Relaxed surfaces of Sr6YGaB6O18 (R-3)

Miller indices refer to the conventional cell with roughly a = 12.1 Å, c = 9.1 Å. A slab's termination, or an adsorbate's site, needn't be the most stable one. Unless it was free, the lattice is the bulk crystal's, which may come from another functional.

A (3-2-12) slab (24 B, 4 Ga, 72 O, 24 Sr and 4 Y atoms), relaxed in r2SCAN with the first 56 atoms held:
128
Lattice="9.3065 0 0 3.3296 14.0106 0 0 0 27.9787" pbc="T T F"
B 4.986 9.951 11.673
Sr 7.463 1.241 11.866
O 9.214 13.15 11.881
B 2.999 6.957 11.953
O 11.529 12.594 11.993
O 7.064 3.774 12.121
O 8.165 6.722 12.138
O 2.735 5.637 12.169
Sr 9.697 4.579 12.325
Sr 7.702 10.828 12.434
Ga 4.312 0.194 12.487
B 1.692 1.934 12.495
Sr 4.252 3.571 12.54
Y 5.977 7.2 12.487
B 10.261 12.465 12.479
Sr 11.564 9.82 12.649
O 3.789 7.677 12.836
O 9.219 8.762 12.805
O 4.89 10.626 12.853
O 9.732 1.806 12.981
B 8.955 7.443 13.021
O 2.74 1.249 13.093
Sr 4.491 13.159 13.108
B 6.968 4.448 13.301
O 9.985 11.591 13.519
O 5.853 5.222 13.587
O 5.327 1.389 13.71
O 7.063 12.921 13.89
O 9.544 6.781 14.088
O 7.95 4.303 14.269
O 7.424 0.469 14.391
O 6.622 8.111 14.459
B 6.31 1.243 14.678
O 1.231 4.442 14.886
Sr 2.81 6.543 14.871
O 3.546 3.886 14.998
B 7.652 12.259 14.957
O 2.411 9.076 15.125
O 3.512 12.025 15.143
O 7.388 10.939 15.174
Sr 5.043 9.882 15.329
Sr 9.026 2.12 15.438
B 2.279 3.757 15.484
Ga 8.965 5.497 15.492
B 6.346 7.236 15.5
Sr 8.905 8.873 15.545
Y 10.63 12.502 15.492
Sr 3.581 1.112 15.654
O 1.236 0.054 15.809
O 8.442 12.979 15.84
O 6.213 1.918 15.858
O 5.078 7.108 15.985
B 4.302 12.745 16.026
Sr 5.815 4.451 16.113
O 7.393 6.552 16.098
B 11.621 9.751 16.306
O 4.048 10.467 8.037
O 9.463 1.025 8.167
O 1.539 3.775 8.586
O 4.325 7.708 8.837
Sr 6.25 10.047 8.79
O 10.317 11.745 8.765
O 3.997 1.453 8.95
B 8.451 1.592 8.864
Sr 3.27 12.555 8.897
O 6.745 7.424 9.047
Ga 3.287 9.28 9.147
O 10.735 9.387 9.148
O 6.032 12.546 9.092
B 9.659 4.038 9.163
B 9.902 10.536 9.183
Y 1.899 1.718 9.316
O 8.672 2.99 9.321
O 7.368 0.99 9.365
Sr 8.643 13.333 9.42
B 5.472 7.222 9.466
Sr 3.003 5.533 9.596
O 8.629 10.325 9.719
Sr 6.84 4.658 9.808
O 9.348 5.218 9.767
O 4.648 3.564 9.922
B 4.562 2.198 9.962
Sr 9.102 7.836 10.102
B 5.819 13.112 10.3
O 5.248 6.338 10.54
O 4.718 13.913 10.567
O 3.946 10.077 10.764
O 2.296 7.585 10.951
O 4.937 1.524 11.124
O 6.742 12.941 11.314
O 1.951 2.754 11.397
O 6.115 9.211 11.352
O 2.02 2.937 16.582
O 10.492 10.491 16.627
O 9.865 6.761 16.665
O 8.341 4.167 16.854
O 5.004 12.117 17.028
O 3.354 9.625 17.215
O 2.583 5.788 17.412
O 11.359 13.364 17.439
B 10.788 6.59 17.679
Sr 7.505 11.866 17.876
B 8.716 3.493 18.017
O 8.63 2.127 18.056
O 3.93 0.473 18.212
Sr 6.438 1.033 18.171
O 7.978 9.377 18.26
Sr 0.968 0.158 18.382
B 11.136 12.479 18.513
O 5.909 4.701 18.613
Sr 7.964 6.369 18.558
O 4.606 2.701 18.657
Y 2.072 3.973 18.663
B 3.619 1.653 18.816
B 6.705 9.166 18.796
O 5.872 10.314 18.831
Ga 4.013 10.422 18.832
O 10.576 7.156 18.887
O 9.862 12.278 18.932
O 9.281 4.238 19.029
B 4.827 4.099 19.115
Sr 4.03 7.147 19.081
O 2.975 11.994 19.141
O 6.29 7.957 19.213
Sr 10.357 9.655 19.188
O 2.432 1.916 19.393
O 3.815 4.667 19.812
O 3.252 9.235 19.941

A (3-2-12) slab (24 B, 4 Ga, 72 O, 24 Sr and 4 Y atoms), relaxed in r2SCAN:
128
Lattice="9.3065 0 0 3.3296 14.0106 0 0 0 27.9787" pbc="T T F"
O 8.634 5.226 8.158
O 1.398 3.864 8.347
O 6.474 1.935 8.493
B 9.705 4.732 8.796
O 6.623 7.592 8.761
O 4.274 7.946 8.761
Sr 6.31 9.979 8.856
O 10.102 11.57 8.895
O 10.7 9.235 8.995
O 3.508 1.398 9.187
B 7.558 1.51 9.154
B 9.761 10.313 9.195
O 5.603 12.238 9.246
B 5.432 7.284 9.277
Sr 8.689 13.608 9.275
Sr 6.789 4.197 9.378
Y 1.411 2.035 9.533
O 7.674 0.211 9.584
Sr 3.021 5.312 9.597
Sr 8.912 7.384 9.583
O 8.513 2.387 9.711
Ga 2.957 8.726 9.75
O 8.532 9.947 9.697
Sr 2.97 12.319 9.696
B 4.307 2.126 10.024
O 4.432 3.487 10.008
O 9.962 5.24 10.088
O 5.272 6.359 10.295
B 5.7 13.098 10.303
O 4.655 13.967 10.588
O 3.74 10.1 10.727
O 2.283 7.513 10.954
O 4.962 1.448 11.085
O 5.951 9.275 11.247
O 6.761 12.974 11.2
O 1.959 2.838 11.507
B 4.851 10.003 11.612
Sr 7.511 1.276 11.924
B 3 6.944 12.012
O 8.211 6.944 12.019
O 9.276 13.13 11.963
O 7.114 3.822 12.054
O 11.569 12.487 12.127
O 2.839 5.63 12.284
Y 6.002 7.171 12.304
Sr 9.706 4.647 12.375
Sr 7.744 10.82 12.369
Ga 4.357 0.168 12.463
B 1.708 1.919 12.51
Sr 4.281 3.502 12.561
B 10.293 12.463 12.614
O 3.805 7.757 12.786
O 4.792 10.688 12.775
Sr 11.533 9.879 12.901
O 0.449 1.759 13.004
B 8.976 7.559 13.004
O 9.261 8.893 12.991
O 2.772 1.227 13.071
Sr 4.487 13.205 13.132
B 6.972 4.473 13.241
O 5.856 5.264 13.487
O 5.373 1.384 13.724
O 9.983 11.636 13.687
O 7.092 12.919 13.941
O 9.515 6.782 14.038
O 7.905 4.307 14.254
O 6.625 8.066 14.292
O 7.422 0.427 14.492
B 6.306 1.219 14.738
Sr 2.813 6.497 14.847
O 1.199 4.464 14.908
O 3.522 3.932 14.974
O 7.346 10.809 14.988
B 7.631 12.142 14.975
Sr 5.074 9.823 15.078
O 2.508 9.014 15.203
O 3.496 11.945 15.192
Sr 8.996 2.189 15.418
B 6.314 7.239 15.365
B 2.263 3.772 15.468
Ga 8.92 5.523 15.516
Sr 3.572 1.045 15.604
Sr 8.863 8.882 15.609
O 1.132 0.061 15.694
Y 10.605 12.531 15.674
O 6.163 1.869 15.925
O 5.038 7.215 15.852
O 7.331 6.571 16.015
B 4.301 12.758 15.967
O 8.396 12.757 15.959
Sr 5.767 4.415 16.055
B 2.45 9.699 16.367
O 2.012 2.854 16.472
O 10.656 10.427 16.732
O 9.847 6.728 16.778
O 8.316 4.243 16.893
O 5.017 12.189 17.025
O 3.561 9.602 17.252
O 2.646 5.735 17.391
B 1.6 6.604 17.676
O 11.335 13.343 17.684
O 3.316 0.451 17.89
O 8.845 2.204 17.971
B 8.971 3.565 17.955
Ga 4.344 10.976 18.229
O 4.764 3.304 18.268
Sr 4.331 7.383 18.283
O 8.075 9.755 18.282
Sr 0.95 0.379 18.382
Y 2.56 3.656 18.445
O 5.604 5.481 18.395
Sr 7.695 12.318 18.396
Sr 6.489 1.494 18.601
Sr 7.918 6.094 18.704
O 11.004 7.464 18.733
B 11.175 12.418 18.702
B 5.719 4.181 18.825
O 9.769 4.293 18.791
B 6.846 9.389 18.783
O 5.907 10.467 18.984
O 6.505 8.132 19.084
Sr 10.297 9.723 19.122
B 3.572 0.959 19.183
O 3.027 11.756 19.218
O 9.984 12.11 19.218
O 6.803 3.756 19.486
O 2.573 1.827 19.632
O 4.644 0.465 19.82

A (02-21) slab (18 B, 3 Ga, 54 O, 18 Sr and 3 Y atoms), relaxed in r2SCAN with the first 39 atoms held:
96
Lattice="9.3065 0 0 -1.3237 9.2119 0 0 0 29.2813" pbc="T T F"
B 0.369 7.117 12.024
O 5.741 8.978 12.27
O 2.41 3.804 12.357
O 1.416 6.275 12.366
O -0.899 6.837 12.441
Sr 2.928 8.65 12.601
Sr 0.39 0.461 12.726
O 2.735 1.512 12.924
O 4.004 6.205 12.994
B 2.999 2.83 13.149
O 8.165 2.548 13.249
O 6.101 5.114 13.339
B 6.968 0.019 13.606
Y 5.977 2.885 13.734
B 4.986 5.752 13.862
O 5.853 0.657 14.129
O 3.789 3.223 14.219
B -0.351 2.941 14.318
O -0.087 4.259 14.544
O 6.626 8.777 14.474
Sr 2.257 5.309 14.742
Sr 7.702 6.333 14.867
O 2.222 8.145 15.027
O 0.237 1.967 15.111
O -0.093 8.708 15.102
O 4.89 6.005 15.198
B 0.955 7.866 15.444
Sr 2.81 1.487 15.774
O 6.622 3.103 15.896
Ga 8.965 0.296 16.019
O 0.679 6.7 16.142
Sr 4.491 8.316 16.265
B 6.346 1.937 16.594
O 2.411 3.799 16.84
O 7.393 1.095 16.936
O 7.063 7.836 16.927
O 5.078 1.658 17.011
Sr -0.401 3.47 17.171
Sr 5.043 4.494 17.296
O 1.114 5.23 7.711
O 6.204 6.24 8.028
Sr 7.915 4.525 8.11
Sr 3.676 6.109 8.131
O 4.992 8.282 8.274
B 6.115 7.555 8.44
O 8.485 2.241 8.621
O 2.148 7.87 8.747
O 1.335 1.097 8.784
B 1.067 5.332 9.043
Y 0.038 8.166 9.193
B 0.246 1.779 9.32
O 7.129 8.075 9.301
O -0.056 5.884 9.673
B 2.956 8.248 9.787
O 2.068 4.789 9.86
Sr 6.842 0.906 9.955
O 4.428 0.315 10.228
Sr 2.92 2.269 10.345
O 6.9 4.202 10.461
O 4.576 4.666 10.532
O 3.573 7.207 10.545
O 0.298 1.94 10.716
B 5.65 3.839 10.867
Sr 6.186 6.617 11.155
O 0.613 8.297 11.339
Ga 3.01 5.503 11.395
O 5.41 2.679 11.581
Sr -0.157 4.241 11.626
O 0.599 1.072 17.62
O 7.381 5.561 17.663
B 7.595 6.914 17.801
O 3.462 6.514 17.929
O 1.326 9.113 17.978
B 2.338 4.003 18.174
Y 1.252 6.899 18.367
B 1.602 0.661 18.486
O 1.211 4.555 18.751
B 4.307 7.037 18.895
O -0.985 7.366 18.904
O 4.608 8.349 18.9
O 3.413 3.596 19.033
Sr 8.061 0.299 19.21
Sr 4.305 0.909 19.457
O 5.025 6.131 19.7
O 1.598 1.107 19.772
O 7.942 3.161 20.016
Ga 4.15 4.674 20.417
Sr 7.556 5.572 20.373
O 2.035 7 20.425
B 6.677 2.774 20.47
O 6.346 1.483 20.56
Sr 0.989 3.201 20.836
O 5.76 3.816 20.793
B 1.697 5.905 21.151
O 2.72 4.922 21.503
O 0.426 5.51 21.454

A (11-20) slab (12 B, 2 Ga, 36 O, 12 Sr and 2 Y atoms), relaxed in r2SCAN with the first 22 atoms held:
64
Lattice="7.668 0 0 3.627 8.3834 0 0 0 27.8176" pbc="T T F"
O 9.501 7.656 12.039
O 2.502 2.779 12.078
B 2.185 1.462 12.379
O 5.815 2.706 12.378
O 3.173 0.532 12.507
O 9.469 5.312 12.503
O 0.861 1.131 12.626
B 9.865 6.594 12.854
Sr 4.206 4.533 13.221
Sr 8.05 3.435 13.825
O 6.41 5.766 13.795
Sr 5.266 0.757 13.992
O 10.533 6.809 14.023
Sr 5.069 8.042 14.597
B 7.077 5.981 14.964
O 4.786 3.06 15.191
O 2.475 3.66 15.311
O 7.474 7.263 15.314
O 7.5 1.486 15.44
B 3.463 2.729 15.439
O 3.145 1.413 15.739
O 7.442 4.919 15.778
O 0.83 1.613 7.679
Sr 4.883 7.535 7.925
Sr 7.34 3.881 8.684
B 1.468 1.774 8.859
O 10.489 7.321 9.031
O 5.515 5.516 9.191
O 1.882 3.014 9.298
B 9.169 6.961 9.285
O 8.145 7.851 9.304
O 8.873 5.623 9.634
O 1.747 0.667 9.677
O 6.57 2.04 10.211
Sr 4.081 1.721 10.33
B 4.636 5.469 10.257
O 3.86 4.365 10.518
Ga 1.947 4.244 10.816
Y 7.578 0.056 10.876
O 4.654 6.487 11.214
B 6.643 2.894 11.313
O 7.543 3.944 11.251
Sr 7.179 6.579 11.381
Sr 9.763 5.996 16.436
B 6.673 1.298 16.504
O 5.773 0.248 16.567
O 4.62 6.089 16.604
Y 5.737 4.135 16.941
Ga 7.328 8.331 17.001
O 5.414 8.21 17.3
Sr 1.567 2.471 17.488
O 6.746 2.152 17.607
B 4.638 7.106 17.56
O 3.901 3.525 18.14
O 8.069 6.952 18.183
O 3.766 1.177 18.519
O 8.798 4.724 18.514
B 7.774 5.614 18.533
O 3.76 7.059 18.627
O 6.453 5.254 18.786
B 4.179 2.418 18.959
Sr 5.975 0.311 19.134
Sr 4.391 5.04 19.893
O 4.817 2.578 20.138

A (10-10) slab (18 B, 3 Ga, 54 O, 18 Sr and 3 Y atoms), relaxed in r2SCAN with the first 37 atoms held:
96
Lattice="9.1343 0 0 0 12.1895 0 0 0 26.9732" pbc="T T F"
B 8.299 4.102 11.479
O 4.793 1.516 11.621
O 1.297 10.544 11.696
Sr 2.786 3.131 11.891
O 0.499 7.311 12.071
O 7.47 4.917 12.236
B 8.299 7.612 12.302
Sr 6.349 9.83 12.336
B 5.254 0.475 12.37
O 2.546 5.67 12.528
O 4.709 6.682 12.577
O 6.589 0.425 12.746
O 4.425 11.602 12.697
B 3.88 5.62 12.904
Sr 2.786 8.454 12.938
O 1.665 1.178 13.038
B 0.835 10.672 12.972
O 8.635 10.973 13.203
Sr 6.349 2.964 13.383
O 7.837 7.74 13.578
O 4.342 4.579 13.653
B 0.835 1.992 13.795
O 8.635 1.642 13.939
Sr 0.259 5.49 13.951
O 1.665 10.424 14.055
O 1.297 3.161 14.322
Y 3.045 0 14.396
Ga 7.612 0 14.396
O 4.793 9.028 14.471
O 4.425 1.765 14.738
Sr 5.83 6.699 14.842
O 6.589 10.548 14.853
B 5.254 10.197 14.998
O 1.748 7.611 15.14
O 7.387 4.45 15.215
Sr 8.875 9.226 15.41
O 6.589 1.217 15.59
Sr 2.376 4.979 7.557
O 1.698 2.766 7.821
O 4.464 4.263 8.298
O 7.982 7.689 8.371
O 3.379 1.18 8.59
B 2.216 1.858 8.749
B 8.424 6.477 8.823
Sr 6.132 9.153 8.832
Sr 8.799 3.068 8.972
O 0.686 6.337 9.045
O 7.595 0.83 9.11
O 7.605 5.421 9.161
O 5.654 11.601 9.213
Sr 5.458 2.068 9.285
B 7.006 11.802 9.375
O 4.743 7.26 9.527
B 4.072 4.493 9.571
O 2.746 4.816 9.847
O 7.759 10.742 9.915
O 1.511 1.646 9.954
Sr 0.356 8.898 9.991
B 3.879 8.06 10.237
Sr 3.355 11.71 10.417
O 2.559 7.732 10.474
O 4.891 4.216 10.641
O 4.339 9.287 10.695
Ga 1.596 6.021 10.814
Y 6.148 6.023 10.79
O 7.825 2.874 11.13
O 0.487 4.444 11.247
O 7.469 7.911 11.224
Sr 8.849 0.584 11.333
O 4.43 11.009 15.744
B 5.232 1.472 15.835
B 2.164 6.606 15.949
O 1.627 0.608 16.067
Sr 3.113 3.268 16.227
O 1.3 5.58 16.207
O 8.601 11.784 16.152
Sr 8.84 2.318 16.416
B 6.715 4.382 16.426
B 0.874 11.689 16.412
O 5.378 4.754 16.466
O 3.45 6.69 16.498
Sr 3.324 9.156 16.84
O 1.342 10.52 16.911
O 4.781 1.44 17.089
O 7.557 7.388 17.075
Sr 6.274 11.589 17.323
O 5.94 9.158 17.491
O 7.407 4.046 17.554
B 6.38 7.884 17.675
Y 8.895 5.604 17.814
Ga 4.474 5.719 17.795
O 1.181 3.636 18.022
O 5.586 6.987 18.412
O 3.367 4.482 18.489
B 1.976 4.591 18.636
O 1.38 5.702 19.169
